Monoclinic Sr2CdO2I2 from first principles

This crystal was modelled from Pb2CdO2I2 (C2/m; itself a constructed crystal) by replacing Pb by Sr.

Method
r2SCAN+rVV10: meta-GGA DFT (our DFT code), gave the structure
HSE06: hybrid DFT (VASP), at the r2SCAN+rVV10 geometry
rVV10: plane-wave DFT (our DFT code), relaxed for itself

Computing times, on virtual CPUs of a shared AMD EPYC server
Method | k-points | One run
r2SCAN+rVV10 (our DFT code) | 7×7×4 | 92 s on 1 CPU
rVV10 (our DFT code) | 7×7×4 | 47 s on 1 CPU
r2SCAN+rVV10 (our DFT code, second run) | 7×7×4 | 2.4 min on 2 CPUs
HSE06 (VASP) | 4×4×2 | not given
DSH (our DFT code) | 4×4×2 | 1.8 min on 1 CPU
One run is the wall time to compute the 7-atom cell from scratch, at fixed geometry with those k-points, plus any analysis of its bands, orbitals and charges, which differs between methods. One run of DSH (our DFT code) leaves out the run for its permittivity.

Spin-orbit coupling is left out of the properties listed below, though the crystal holds I. The formation energy's elemental references include the I2 molecule.

Structure
{"space_group": "C2/m (No. 12)", "abc_angstrom": [12.343, 4.152, 8.308], "angles": [90, 123.24, 90], "sites": [["O", "4i", 0.1869, 0, 0.0686], ["Cd", "2a", 0, 0, 0], ["I", "4i", 0.5749, 0, 0.3507], ["Sr", "4i", 0.2004, 0, 0.7871]]}

Sr has 3 O at 2.42 to 2.43 Å; Cd has 4 I at 3.27 and 2 O at 2.05 Å.

Stability
At 0 K, rVV10 finds no imaginary vibration at the zone centre.

Properties
Band gap (eV): r2SCAN+rVV10 gives 3.54, HSE06 gives 4.10, rVV10 gives 2.69
Formation energy (eV/atom): r2SCAN+rVV10 gives −2.255, rVV10 gives −2.161
Volume per atom (Å³): r2SCAN+rVV10 gives 25.44, rVV10 gives 26.23
Bulk modulus (GPa): r2SCAN+rVV10 gives 39, rVV10 gives 38
Harmonic-mean electron mass (m_e): r2SCAN+rVV10 gives 0.348, rVV10 gives 0.309
Harmonic-mean hole mass (m_e): r2SCAN+rVV10 gives 1.16

In r2SCAN+rVV10 the gap is indirect; the valence edge is mainly I p and O p; the conduction edge is mainly Sr s and Cd s.